Relaxed point defects in PbS (Cmcm)

Each is one defect in a periodic cell, named by the atoms that it adds and removes. Nearby atoms may have rearranged, and its site needn't be the most stable one. Unless it was free, the lattice is the bulk crystal's, which may come from another functional.

P in place of one S atom (PPb24S23, charge +1), loosely relaxed in r2SCAN+rVV10:
48
Lattice="0 -11.7336 0 -6.1959 -5.8668 8.5164 -6.1959 -5.8668 -8.5164" pbc="T T T"
Pb -6.534 -16.447 -7.701
P -5.736 -13.952 -7.008
S -4.571 -15.346 -5.801
Pb -8.02 -13.314 -5.385
S -6.174 -10.066 -5.369
S -8.278 -16.01 -5.321
Pb -6.304 -7.391 -5.313
Pb -3.843 -12.776 -5.133
S -8.252 -19.324 -3.191
Pb -6.173 -16.032 -3.237
S -6.136 -13.354 -3.171
Pb -8.34 -10.286 -3.217
Pb -4.327 -10.118 -3.121
S -4.087 -7.445 -3.103
S -2.177 -10.087 -1.16
S -8.195 -15.904 -1.142
Pb -8.203 -13.198 -1.071
S -10.332 -10.113 -1.123
Pb -2.152 -7.427 -1.12
Pb -4.084 -13.211 -1.029
S -6.278 -9.99 -1.035
Pb -6.258 -7.288 -1.036
S -4.099 -4.162 -1.039
Pb -10.409 -19.168 -0.899
Pb -10.263 -16.032 1.03
S -10.292 -13.388 1.046
S -8.246 -19.197 1.096
Pb -6.195 -16.089 1.063
S -2.065 -13.463 1.106
S -6.2 -13.4 1.085
Pb -4.276 -10.242 1.094
Pb -8.372 -10.149 1.053
S -4.119 -7.575 1.063
Pb -2.108 -4.411 1.095
S -8.292 -15.891 3.172
Pb -8.21 -13.195 3.178
Pb -4.132 -13.245 3.222
S -6.222 -10.048 3.198
Pb -6.043 -7.375 3.209
S -4.149 -4.201 3.188
Pb -6.229 -16.12 5.284
S -6.245 -13.448 5.32
Pb -4.073 -10.33 5.306
S -4.079 -7.634 5.334
S -8.189 -19.287 5.393
Pb -8.184 -10.21 5.423
S -6.255 -10.145 7.399
Pb -6.024 -7.446 7.376

P in place of one S atom (PPb24S23, charge +3), loosely relaxed in r2SCAN+rVV10:
48
Lattice="0 -11.7336 0 -6.1959 -5.8668 8.5164 -6.1959 -5.8668 -8.5164" pbc="T T T"
Pb -5.516 -16.683 -7.458
S -8.006 -15.556 -5.775
S -6.163 -10.102 -5.292
Pb -6.215 -7.404 -5.309
S -4.051 -4.239 -5.306
Pb -4.113 -13.302 -5.226
Pb -4.192 -10.196 -3.291
Pb -6.179 -16.054 -3.2
S -6.201 -13.381 -3.18
Pb -8.166 -10.188 -3.151
S -4.143 -7.522 -3.171
S -8.331 -19.229 -3.141
Pb -10.277 -19.103 -1.154
S -8.28 -15.947 -1.085
Pb -8.286 -13.25 -1.055
Pb -4.256 -13.181 -1.069
S -10.248 -10.05 -1.104
S -6.16 -9.991 -1.077
Pb -2.324 -7.096 -1.106
S -4.172 -4.171 -1.112
Pb -6.264 -7.275 -1.033
S -1.827 -9.736 -0.626
S -10.327 -13.572 1.033
Pb -8.084 -10.226 1.045
P -0.917 -8.709 1.039
S -8.274 -19.281 1.067
Pb -10.225 -16.247 1.074
Pb -6.218 -16.089 1.059
S -6.204 -13.399 1.081
S -2.05 -13.397 1.083
Pb -4.254 -10.175 1.083
S -4.235 -7.456 1.087
Pb -2.138 -4.285 1.066
S -8.285 -15.952 3.178
Pb -8.262 -13.253 3.168
Pb -4.212 -13.193 3.185
S -6.188 -9.977 3.2
Pb -6.327 -7.27 3.21
S -4.141 -4.183 3.23
Pb -2.398 -7.038 3.273
S -8.357 -19.284 5.294
S -6.196 -13.378 5.311
Pb -8.235 -10.265 5.287
S -4.155 -7.527 5.328
Pb -6.12 -16.041 5.357
Pb -4.199 -10.211 5.35
S -6.142 -10.165 7.352
Pb -6.269 -7.505 7.486

P in place of one S atom (PPb24S23, atomic moments summing to 0.6 μB), relaxed in r2SCAN+rVV10:
48
Lattice="0 -11.7336 0 -6.1959 -5.8668 8.5164 -6.1959 -5.8668 -8.5164" pbc="T T T"
Pb -6.196 -16.009 -7.424
P -6.201 -13.271 -7.441
Pb -8.234 -13.292 -5.373
Pb -4.142 -13.282 -5.363
S -6.208 -10.035 -5.358
Pb -6.196 -7.34 -5.367
S -8.274 -15.959 -5.34
S -4.125 -4.217 -5.333
S -8.254 -19.303 -3.187
Pb -6.191 -16.117 -3.169
S -6.195 -13.438 -3.182
Pb -8.271 -10.266 -3.222
Pb -4.124 -10.258 -3.226
S -4.146 -7.567 -3.196
Pb -10.319 -19.137 -1.06
S -8.264 -15.918 -1.085
Pb -8.254 -13.233 -1.059
Pb -4.126 -13.233 -1.063
S -10.316 -10.086 -1.097
S -6.199 -10.066 -1.083
S -2.083 -10.074 -1.107
Pb -6.205 -7.391 -1.094
Pb -2.085 -7.393 -1.058
S -4.134 -4.184 -1.089
Pb -4.136 -10.247 1.05
S -8.272 -19.288 1.068
Pb -10.345 -16.12 1.052
Pb -6.188 -16.096 1.062
S -10.322 -13.427 1.084
S -6.193 -13.415 1.081
S -2.065 -13.421 1.07
Pb -8.256 -10.25 1.054
S -4.113 -7.55 1.081
Pb -2.028 -4.381 1.054
S -8.266 -15.912 3.17
Pb -8.266 -13.226 3.198
Pb -4.129 -13.228 3.195
S -6.199 -10.044 3.176
Pb -6.195 -7.368 3.203
S -4.121 -4.181 3.165
Pb -6.192 -16.098 5.291
S -6.188 -13.419 5.329
Pb -8.241 -10.206 5.347
Pb -4.136 -10.213 5.344
S -4.128 -7.515 5.339
S -8.244 -19.252 5.351
S -6.19 -9.989 7.421
Pb -6.19 -7.295 7.494

P in place of one S atom (PPb24S23, charge +2, atomic moments summing to 0.6 μB), loosely relaxed in r2SCAN+rVV10:
48
Lattice="0 -11.7336 0 -6.1959 -5.8668 8.5164 -6.1959 -5.8668 -8.5164" pbc="T T T"
Pb -5.899 -16.467 -7.165
S -8.253 -15.972 -5.318
Pb -8.309 -13.295 -5.32
S -6.188 -10.152 -5.3
Pb -6.289 -7.458 -5.285
S -4.04 -4.22 -5.253
Pb -4.037 -13.277 -5.202
Pb -4.281 -10.216 -3.3
S -4.238 -7.547 -3.258
S -6.177 -13.438 -3.167
Pb -8.319 -10.309 -3.166
S -8.364 -19.328 -3.147
Pb -6.171 -16.127 -3.146
Pb -2.445 -6.93 -1.245
Pb -10.422 -19.217 -1.128
S -8.278 -15.952 -1.077
Pb -8.269 -13.259 -1.055
S -10.326 -10.164 -1.083
S -6.205 -10.048 -1.094
S -4.114 -4.155 -1.07
Pb -4.215 -13.182 -1.027
Pb -6.367 -7.366 -1.036
S -1.665 -9.494 -0.629
P -0.516 -8.169 0.535
Pb -10.262 -16.193 1.042
Pb -8.157 -10.265 1.03
S -8.299 -19.317 1.073
Pb -6.2 -16.087 1.07
S -10.347 -13.494 1.064
S -6.205 -13.4 1.064
S -2.078 -13.401 1.069
Pb -4.111 -10.155 1.115
S -4.167 -7.461 1.065
Pb -2.108 -4.309 1.065
S -6.138 -10.005 3.136
S -8.304 -15.921 3.151
Pb -8.302 -13.226 3.183
Pb -4.195 -13.192 3.201
Pb -6.195 -7.301 3.163
S -4.184 -4.171 3.227
S -8.294 -19.187 5.288
Pb -6.162 -16.041 5.277
S -6.23 -13.363 5.299
Pb -4.097 -10.264 5.335
Pb -8.134 -10.132 5.299
S -4.093 -7.548 5.268
S -6.198 -10.043 7.437
Pb -6.135 -7.378 7.506

P in place of one S atom (PPb64S63, charge -1), relaxed in r2SCAN+rVV10:
128
Lattice="-16.5223 0 0 -8.2612 -11.7336 8.5164 -8.2612 11.7336 8.5164" pbc="T T T"
S -16.519 -4.165 3.185
S -12.384 -4.187 3.196
S -8.259 -4.189 3.194
S -4.133 -4.187 3.196
Pb -16.518 -1.469 3.163
Pb -12.387 -1.498 3.197
Pb -8.258 -1.502 3.193
Pb -4.129 -1.499 3.197
S -18.603 1.665 3.206
S -14.443 1.667 3.205
S -10.326 1.678 3.19
S -6.197 1.677 3.19
Pb -10.344 4.366 3.197
Pb -6.18 4.364 3.197
Pb -18.583 -4.366 5.316
Pb -14.455 -4.366 5.317
Pb -10.331 -4.385 5.334
Pb -6.186 -4.386 5.334
S -18.582 -1.681 5.318
S -14.456 -1.682 5.319
S -10.325 -1.692 5.326
S -6.192 -1.693 5.326
Pb -20.649 1.508 5.318
Pb -16.523 1.496 5.319
Pb -12.397 1.511 5.319
Pb -8.262 1.502 5.326
S -16.523 4.181 5.319
S -8.261 4.183 5.316
S -20.682 4.184 5.356
S -12.364 4.186 5.356
S -22.706 -10.07 7.435
S -18.587 -10.057 7.449
S -14.46 -10.056 7.45
S -10.339 -10.071 7.435
Pb -18.607 -7.37 7.444
Pb -14.441 -7.369 7.444
S -20.647 -4.181 7.446
S -12.392 -4.182 7.446
Pb -20.649 -1.496 7.447
Pb -16.519 -1.496 7.447
Pb -12.388 -1.497 7.448
S -18.588 1.677 7.45
S -14.458 1.678 7.45
Pb -22.716 4.367 7.446
Pb -18.593 4.365 7.438
Pb -14.453 4.366 7.439
Pb -10.33 4.367 7.447
S -20.646 7.545 7.447
S -16.52 7.543 7.448
S -12.393 7.545 7.448
Pb -20.647 10.234 7.444
Pb -16.519 10.229 7.448
Pb -12.391 10.234 7.444
Pb -22.792 -7.368 7.521
Pb -10.26 -7.37 7.518
S -16.52 -4.184 7.45
S -8.258 -4.171 7.463
Pb -8.258 -1.482 7.456
S -22.721 1.672 7.453
S -10.326 1.672 7.452
S -8.259 7.569 7.458
Pb -8.258 10.265 7.478
Pb -24.784 -10.177 9.584
Pb -20.658 -10.238 9.58
Pb -16.524 -10.227 9.58
Pb -12.389 -10.239 9.58
S -20.649 -7.554 9.58
S -12.397 -7.555 9.578
P -24.785 -7.477 9.58
S -16.523 -7.543 9.58
Pb -22.721 -4.365 9.579
Pb -18.59 -4.369 9.58
Pb -14.449 -4.37 9.58
Pb -10.314 -4.367 9.579
S -22.718 -1.68 9.581
S -18.582 -1.684 9.581
S -14.457 -1.685 9.58
S -10.321 -1.682 9.581
Pb -24.785 1.508 9.582
Pb -20.661 1.495 9.58
Pb -16.524 1.506 9.581
Pb -12.385 1.495 9.582
S -24.784 4.181 9.58
S -20.646 4.18 9.58
S -16.523 4.189 9.58
S -12.4 4.179 9.58
Pb -22.722 7.348 9.581
Pb -10.316 7.347 9.582
Pb -18.579 7.361 9.581
Pb -14.46 7.361 9.581
S -22.706 10.037 9.579
S -18.583 10.048 9.581
S -14.456 10.048 9.581
S -10.333 10.036 9.58
Pb -26.779 -7.366 11.64
Pb -22.789 -7.365 11.641
S -24.781 -4.172 11.694
S -20.647 -4.182 11.712
S -16.52 -4.184 11.707
S -12.391 -4.182 11.711
Pb -24.781 -1.482 11.702
Pb -20.648 -1.497 11.712
Pb -16.519 -1.496 11.711
Pb -12.389 -1.498 11.711
S -26.848 1.671 11.705
S -22.72 1.671 11.705
S -18.588 1.677 11.707
S -14.458 1.676 11.707
Pb -26.853 4.366 11.712
Pb -22.718 4.366 11.712
Pb -18.593 4.364 11.72
Pb -14.454 4.363 11.721
Pb -26.854 -4.387 13.83
Pb -22.706 -4.385 13.831
Pb -18.584 -4.365 13.845
Pb -14.455 -4.366 13.845
S -26.847 -1.694 13.835
S -22.715 -1.692 13.835
S -18.582 -1.681 13.843
S -14.457 -1.682 13.843
Pb -28.923 1.506 13.843
Pb -24.785 1.499 13.833
Pb -20.648 1.508 13.843
Pb -16.524 1.495 13.841
S -28.887 4.183 13.805
S -24.784 4.181 13.845
S -20.681 4.184 13.804
S -16.523 4.181 13.842

One interstitial Na atom (NaPb24S24, charge +1), relaxed in r2SCAN+rVV10:
49
Lattice="0 -11.7336 0 -6.1959 -5.8668 8.5164 -6.1959 -5.8668 -8.5164" pbc="T T T"
Pb -6.216 -16.124 -7.493
S -6.185 -13.43 -7.417
S -8.271 -15.92 -5.362
Pb -6.261 -7.279 -5.382
Pb -4.171 -13.311 -5.307
Pb -8.28 -13.224 -5.348
S -6.265 -9.986 -5.333
S -4.146 -4.247 -5.328
S -8.27 -19.256 -3.175
Pb -6.23 -16.11 -3.213
S -6.222 -13.422 -3.178
Pb -8.274 -10.21 -3.196
Pb -4.574 -10.071 -3.206
S -4.192 -7.477 -3.17
S -8.276 -15.925 -1.053
Pb -4.18 -13.323 -1.096
Pb -8.275 -13.231 -1.062
S -10.282 -9.977 -1.059
S -6.257 -10 -1.066
S -4.148 -4.253 -1.079
Pb -10.298 -19.001 -1.009
S -2.067 -10.032 -0.961
Pb -2.079 -7.404 -1.026
Pb -6.251 -7.291 -1.013
S -2.069 -13.437 1.044
Pb -4.113 -10.272 1.022
Pb -2.087 -4.387 0.962
S -8.271 -19.31 1.117
Pb -10.332 -16.123 1.079
Pb -6.235 -16.141 1.077
S -6.185 -13.451 1.059
S -10.358 -13.434 1.057
Pb -8.271 -10.254 1.146
S -4.16 -7.58 1.101
S -8.285 -15.937 3.073
Pb -8.275 -13.309 3.138
Pb -4.101 -13.17 3.128
S -6.202 -10.117 3.176
Pb -6.186 -7.448 3.207
S -4.1 -4.14 3.184
Na -8.263 -17.241 5.327
Pb -5.766 -15.935 5.337
S -6.15 -13.342 5.349
Pb -8.277 -10.564 5.29
Pb -4.124 -10.248 5.294
S -8.272 -7.949 5.326
S -4.12 -7.556 5.335
S -6.215 -10.128 7.423
Pb -6.181 -7.465 7.417

One interstitial Na atom (NaPb24S24, charge -1), loosely relaxed in r2SCAN+rVV10:
49
Lattice="0 -11.7336 0 -6.1959 -5.8668 8.5164 -6.1959 -5.8668 -8.5164" pbc="T T T"
Pb -6.133 -16.095 -7.462
S -6.182 -13.419 -7.47
S -4.126 -4.209 -5.454
Pb -8.312 -13.132 -5.362
S -8.238 -15.857 -5.316
Pb -4.097 -13.315 -5.34
S -6.198 -10.075 -5.35
Pb -6.173 -7.409 -5.276
S -8.229 -19.271 -3.154
Pb -6.477 -15.99 -3.187
S -6.21 -13.372 -3.153
Pb -4.067 -10.494 -3.237
Pb -8.264 -10.225 -3.221
S -4.177 -7.815 -3.122
Na -3.718 -5.362 -3.131
S -2.25 -13.07 -2.986
S -1.96 -10.07 -1.215
S -8.302 -15.943 -1.112
S -10.322 -10.072 -1.114
S -6.197 -10.124 -1.07
Pb -6.181 -7.455 -1.054
Pb -2.013 -7.411 -1.092
Pb -10.256 -19.128 -1.024
Pb -8.233 -13.247 -0.985
Pb -4.179 -13.228 -0.944
S -4.172 -4.137 -0.905
Pb -4.03 -10.26 0.913
Pb -8.181 -10.363 1.043
Pb -2.065 -4.36 0.975
S -8.222 -19.413 1.109
Pb -10.325 -16.083 1.141
S -10.318 -13.418 1.102
S -1.992 -13.4 1.079
S -4.12 -7.564 1.132
Pb -6.109 -16.348 1.15
S -6.272 -13.641 1.171
S -5.941 -10.641 2.796
Pb -4.187 -13.224 3.145
S -4.069 -4.247 3.116
S -8.293 -15.916 3.207
Pb -8.111 -13.207 3.249
Pb -6.224 -7.474 3.393
Pb -7.491 -9.761 5.018
Pb -6.181 -16.199 5.239
S -6.115 -13.469 5.31
Pb -4.08 -10.223 5.292
S -4.041 -7.54 5.345
S -6.116 -9.967 7.452
Pb -6.17 -7.278 7.531

One interstitial O atom (OPb24S24), loosely relaxed in r2SCAN+rVV10:
49
Lattice="0 -11.7336 0 -6.1959 -5.8668 8.5164 -6.1959 -5.8668 -8.5164" pbc="T T T"
O -6.227 -13.999 -8.152
Pb -6.192 -16.264 -7.494
S -6.181 -12.735 -7.042
S -8.212 -15.831 -5.402
S -4.221 -4.086 -5.381
S -6.236 -10.108 -5.347
Pb -6.207 -7.416 -5.328
Pb -8.365 -13.161 -5.205
Pb -4.066 -13.151 -5.188
Pb -6.22 -16.082 -3.221
Pb -4.159 -10.266 -3.153
Pb -8.234 -10.227 -3.158
S -4.127 -7.583 -3.166
S -8.31 -19.287 -3.132
S -6.218 -13.403 -3.114
Pb -10.398 -19.202 -1.089
S -8.287 -15.922 -1.077
S -2.114 -10.162 -1.099
S -10.322 -10.149 -1.085
Pb -2.031 -7.487 -1.104
S -4.157 -4.203 -1.094
Pb -4.141 -13.256 -1.023
Pb -8.277 -13.233 -1.041
S -6.214 -10.04 -1.04
Pb -6.212 -7.361 -1.032
Pb -10.342 -16.114 1.014
Pb -2.093 -4.422 1.022
S -8.29 -19.292 1.102
Pb -6.22 -16.14 1.076
S -6.204 -13.466 1.094
S -10.362 -13.372 1.135
S -2.056 -13.417 1.114
Pb -4.121 -10.252 1.097
Pb -8.292 -10.241 1.092
S -4.117 -7.568 1.089
S -8.281 -15.953 3.196
Pb -8.283 -13.272 3.187
Pb -4.135 -13.273 3.193
S -6.213 -10.085 3.202
Pb -6.221 -7.419 3.188
S -4.146 -4.224 3.194
Pb -6.194 -16.191 5.287
S -6.199 -13.502 5.317
Pb -8.296 -10.286 5.329
Pb -4.144 -10.262 5.335
S -8.218 -19.345 5.418
S -4.176 -7.586 5.415
S -6.22 -10.092 7.41
Pb -6.227 -7.405 7.467

One interstitial O atom (OPb24S24, charge +2), loosely relaxed in r2SCAN+rVV10:
49
Lattice="0 -11.7336 0 -6.1959 -5.8668 8.5164 -6.1959 -5.8668 -8.5164" pbc="T T T"
S -6.282 -12.731 -8.021
Pb -6.192 -16.262 -7.395
O -6.302 -13.895 -6.907
Pb -6.19 -7.407 -5.355
S -8.26 -15.952 -5.285
S -6.175 -10.07 -5.29
S -4.141 -4.223 -5.318
Pb -8.276 -13.272 -5.228
Pb -4.104 -13.287 -5.228
S -8.175 -19.27 -3.196
Pb -6.2 -16.131 -3.165
Pb -4.151 -10.256 -3.213
Pb -8.212 -10.233 -3.198
S -4.124 -7.524 -3.162
S -6.181 -13.434 -3.13
Pb -10.196 -19.079 -1.231
Pb -2.185 -7.484 -1.21
Pb -8.264 -13.235 -1.053
Pb -4.14 -13.239 -1.068
S -6.183 -10.046 -1.059
S -4.084 -4.204 -1.067
S -8.269 -15.931 -1.048
S -2.002 -10.068 -1.017
S -10.402 -9.969 -0.986
Pb -6.202 -7.363 -1.007
S -10.354 -13.398 1.039
Pb -8.278 -10.218 1.034
S -4.021 -7.527 1.039
S -8.302 -19.262 1.073
Pb -10.311 -16.105 1.06
Pb -6.202 -16.107 1.079
S -6.162 -13.417 1.083
S -2.038 -13.347 1.121
Pb -4.131 -10.239 1.059
Pb -2.096 -4.346 1.063
Pb -8.23 -13.221 3.12
Pb -4.124 -13.237 3.144
S -8.278 -15.905 3.177
S -6.175 -10.021 3.17
Pb -6.213 -7.349 3.18
S -4.116 -4.179 3.22
S -8.274 -19.274 5.278
Pb -6.184 -16.081 5.325
S -6.259 -13.356 5.346
Pb -8.26 -10.26 5.278
Pb -4.149 -10.223 5.281
S -4.121 -7.528 5.336
Pb -6.195 -7.395 7.44
S -6.223 -10.059 7.452

One interstitial O atom (OPb24S24, charge +1, atomic moments summing to 0.7 μB), loosely relaxed in r2SCAN+rVV10:
49
Lattice="0 -11.7336 0 -6.1959 -5.8668 8.5164 -6.1959 -5.8668 -8.5164" pbc="T T T"
O -6.243 -13.938 -8.059
Pb -6.204 -16.26 -7.501
S -6.255 -12.719 -6.947
S -8.217 -15.843 -5.392
S -4.216 -4.125 -5.382
S -6.235 -10.11 -5.322
Pb -6.201 -7.421 -5.335
Pb -4.026 -13.21 -5.171
Pb -8.419 -13.214 -5.15
Pb -6.212 -16.098 -3.224
Pb -4.159 -10.265 -3.158
Pb -8.231 -10.222 -3.151
S -4.123 -7.578 -3.167
S -8.294 -19.275 -3.133
S -6.199 -13.401 -3.141
Pb -10.36 -19.167 -1.136
S -8.287 -15.932 -1.078
S -10.342 -10.104 -1.07
S -2.085 -10.14 -1.097
Pb -2.046 -7.462 -1.138
S -4.142 -4.2 -1.087
Pb -8.253 -13.251 -1.023
Pb -4.164 -13.25 -1.026
S -6.208 -10.034 -1.045
Pb -6.204 -7.354 -1.037
Pb -10.316 -16.136 1.028
Pb -2.104 -4.409 1.021
S -8.301 -19.289 1.094
Pb -6.211 -16.134 1.068
S -6.202 -13.452 1.093
S -10.362 -13.425 1.09
S -2.054 -13.409 1.114
Pb -8.281 -10.241 1.074
Pb -4.123 -10.242 1.089
S -4.088 -7.55 1.114
S -8.287 -15.961 3.176
Pb -8.274 -13.271 3.192
Pb -4.135 -13.29 3.177
S -6.202 -10.078 3.193
Pb -6.226 -7.407 3.151
S -4.116 -4.24 3.178
Pb -6.208 -16.188 5.299
S -6.199 -13.492 5.309
Pb -8.297 -10.284 5.313
Pb -4.167 -10.273 5.321
S -8.235 -19.325 5.391
S -4.194 -7.571 5.409
S -6.229 -10.116 7.4
Pb -6.239 -7.436 7.484

One interstitial O atom (OPb64S64, charge -2), relaxed in r2SCAN+rVV10:
129
Lattice="-16.5223 0 0 -8.2612 -11.7336 8.5164 -8.2612 11.7336 8.5164" pbc="T T T"
Pb -16.497 1.494 1.122
Pb -4.15 1.496 1.12
S -16.524 -4.194 3.182
S -12.387 -4.159 3.196
S -8.255 -4.157 3.195
S -4.12 -4.194 3.182
Pb -16.521 -1.508 3.19
Pb -12.383 -1.473 3.198
Pb -8.262 -1.472 3.197
Pb -4.124 -1.508 3.189
S -18.586 1.675 3.222
S -14.413 1.704 3.243
S -10.325 1.68 3.188
S -6.234 1.701 3.239
Pb -14.466 4.384 3.186
Pb -10.326 4.369 3.213
Pb -6.183 4.381 3.186
S -12.719 -7.297 5.325
S -7.928 -7.297 5.33
Pb -18.583 -4.393 5.322
Pb -14.426 -4.378 5.321
Pb -10.321 -4.394 5.311
Pb -6.218 -4.376 5.318
S -18.584 -1.702 5.319
S -14.456 -1.657 5.319
S -10.322 -1.7 5.319
S -6.19 -1.655 5.321
Pb -20.674 1.509 5.316
Pb -16.499 1.508 5.317
Pb -12.372 1.517 5.318
Pb -8.275 1.518 5.319
S -20.649 4.196 5.32
S -16.521 4.195 5.321
S -12.388 4.204 5.326
S -8.26 4.205 5.324
Pb -10.322 -7.541 7.215
S -18.585 -10.075 7.45
S -12.39 -4.158 7.444
S -8.257 -4.158 7.444
Pb -20.644 -1.513 7.447
Pb -16.522 -1.513 7.448
Pb -12.382 -1.476 7.442
Pb -8.262 -1.474 7.442
S -22.76 1.703 7.394
S -18.586 1.668 7.416
S -14.413 1.698 7.398
Pb -22.711 4.381 7.443
Pb -14.46 4.377 7.445
Pb -10.323 4.372 7.425
S -12.391 7.576 7.443
S -8.253 7.577 7.444
S -22.706 -10.037 7.478
S -14.465 -10.039 7.479
Pb -18.585 -7.395 7.457
Pb -14.502 -7.35 7.495
Pb -22.664 -7.348 7.494
S -20.643 -4.197 7.455
S -16.525 -4.197 7.455
S -10.323 1.681 7.455
Pb -18.588 4.349 7.481
S -20.643 7.551 7.454
S -16.524 7.55 7.453
Pb -20.641 10.24 7.453
Pb -16.524 10.239 7.454
S -10.319 -10.251 7.77
Pb -10.321 -4.412 9.54
Pb -20.676 1.482 9.513
Pb -16.498 1.484 9.514
S -24.822 4.176 9.534
S -12.35 4.178 9.534
Pb -20.651 -10.234 9.582
Pb -16.52 -10.233 9.58
S -24.763 -7.55 9.6
S -20.606 -7.556 9.631
S -16.563 -7.554 9.629
S -12.406 -7.549 9.597
Pb -22.714 -4.362 9.584
Pb -18.585 -4.401 9.587
Pb -14.453 -4.362 9.586
S -22.717 -1.679 9.571
S -18.583 -1.728 9.582
S -14.45 -1.679 9.57
S -10.323 -1.711 9.57
Pb -24.781 1.497 9.574
Pb -12.389 1.498 9.574
S -20.668 4.174 9.56
S -16.506 4.175 9.563
Pb -18.583 7.324 9.608
Pb -10.321 7.335 9.573
Pb -22.716 7.372 9.569
Pb -14.448 7.372 9.566
S -18.583 10.023 9.584
S -10.323 10.009 9.575
S -22.71 10.056 9.583
S -14.457 10.056 9.583
S -18.591 1.46 11.376
Pb -26.845 -7.376 11.67
S -24.784 -4.185 11.701
S -20.651 -4.16 11.714
S -16.516 -4.16 11.714
S -12.384 -4.185 11.702
Pb -24.788 -1.498 11.7
Pb -20.642 -1.455 11.708
Pb -16.526 -1.454 11.709
Pb -12.38 -1.498 11.699
S -26.847 1.656 11.708
S -22.724 1.696 11.682
S -14.448 1.695 11.681
Pb -26.848 4.337 11.699
Pb -22.767 4.383 11.66
Pb -14.408 4.382 11.656
Pb -18.588 4.172 11.89
Pb -26.844 -4.388 13.836
Pb -22.699 -4.358 13.837
Pb -18.583 -4.354 13.838
Pb -14.467 -4.357 13.835
S -26.845 -1.696 13.835
S -22.719 -1.671 13.836
S -18.583 -1.66 13.835
S -14.448 -1.67 13.834
Pb -28.97 1.51 13.834
Pb -24.722 1.509 13.833
Pb -20.49 1.676 13.835
Pb -16.676 1.678 13.845
O -18.584 2.92 13.821
S -28.878 4.192 13.836
S -24.815 4.191 13.838
Pb -20.643 -1.452 15.964
Pb -16.522 -1.452 15.964

One interstitial B atom (BPb24S24, charge +3), loosely relaxed in r2SCAN+rVV10:
49
Lattice="0 -11.7336 0 -6.1959 -5.8668 8.5164 -6.1959 -5.8668 -8.5164" pbc="T T T"
Pb -6.167 -16.035 -7.449
S -6.163 -13.357 -7.395
S -4.176 -4.18 -5.391
S -8.267 -15.863 -5.305
Pb -8.273 -13.172 -5.284
Pb -4.115 -13.23 -5.325
S -6.207 -9.965 -5.346
Pb -6.175 -7.282 -5.342
S -8.26 -19.208 -3.175
Pb -6.26 -16.082 -3.202
S -6.168 -13.378 -3.179
Pb -4.464 -10.456 -3.214
Pb -8.257 -10.146 -3.231
S -3.72 -7.697 -3.168
S -2.074 -9.807 -1.526
S -8.264 -15.859 -1.087
Pb -8.253 -13.171 -1.125
Pb -4.121 -13.246 -1.09
S -10.301 -9.997 -1.059
S -6.222 -9.991 -1.063
Pb -10.32 -19.046 -1.045
Pb -6.229 -7.315 -1.041
S -4.137 -4.2 -1.008
Pb -2.088 -7.086 -0.733
S -8.268 -19.184 0.975
Pb -6.139 -16.058 1.033
Pb -10.381 -16.03 1.007
S -10.364 -13.36 1.04
S -6.155 -13.388 1.032
Pb -8.281 -10.144 0.997
Pb -4.186 -10.198 1.056
S -4.16 -7.521 1.126
Pb -2.044 -4.225 1.115
S -2.055 -13.268 1.19
Pb -8.238 -12.972 2.879
S -6.164 -10.072 3.117
Pb -4.119 -13.155 3.169
Pb -6.222 -7.395 3.207
S -4.116 -4.101 3.168
S -8.255 -15.646 3.669
S -8.259 -19.325 5.337
Pb -5.86 -16.32 5.315
B -8.258 -14.617 5.337
S -6.605 -13.569 5.346
Pb -8.269 -10.256 5.32
Pb -4.076 -10.219 5.316
S -4.158 -7.51 5.323
Pb -6.207 -7.354 7.431
S -6.192 -10.047 7.493

One interstitial B atom (BPb24S24, charge +1), loosely relaxed in r2SCAN+rVV10:
49
Lattice="0 -11.7336 0 -6.1959 -5.8668 8.5164 -6.1959 -5.8668 -8.5164" pbc="T T T"
Pb -6.248 -16.138 -7.59
S -6.12 -13.466 -7.414
Pb -4.086 -13.352 -5.367
Pb -6.249 -7.251 -5.373
S -4.124 -4.291 -5.403
S -8.267 -15.852 -5.331
Pb -8.288 -13.171 -5.294
S -6.131 -9.952 -5.324
Pb -4.164 -10.46 -3.353
S -8.256 -19.291 -3.233
Pb -6.216 -16.121 -3.22
S -6.162 -13.439 -3.227
Pb -8.244 -10.236 -3.241
S -3.682 -7.818 -3.029
B -2.071 -8.207 -2.08
S -10.336 -10.127 -1.176
S -6.18 -10.149 -1.176
S -2.062 -9.88 -1.232
Pb -10.392 -19.192 -1.098
S -8.259 -15.941 -1.127
Pb -8.261 -13.258 -1.093
Pb -4.178 -13.264 -1.134
Pb -6.172 -7.48 -1.1
S -4.095 -4.188 -1.101
Pb -2.073 -6.612 -0.276
S -8.255 -19.381 0.925
Pb -10.338 -16.17 0.999
Pb -6.162 -16.2 0.992
S -10.353 -13.472 1.007
S -6.154 -13.497 1.021
Pb -8.27 -10.339 1.002
Pb -4.095 -10.269 0.965
S -4.201 -7.595 1.119
S -2.105 -12.841 1.247
Pb -2.027 -3.961 1.171
Pb -8.268 -13.332 3.045
S -8.247 -16.031 3.059
S -6.2 -10.169 3.125
Pb -6.27 -7.493 3.141
Pb -4.162 -13.175 3.161
S -4.165 -4.159 3.157
Pb -6.123 -16.32 5.155
S -8.254 -19.356 5.305
Pb -8.265 -10.336 5.255
Pb -4.096 -10.25 5.283
S -4.155 -7.55 5.306
S -6.624 -13.65 5.52
S -6.239 -10.048 7.433
Pb -6.164 -7.389 7.364
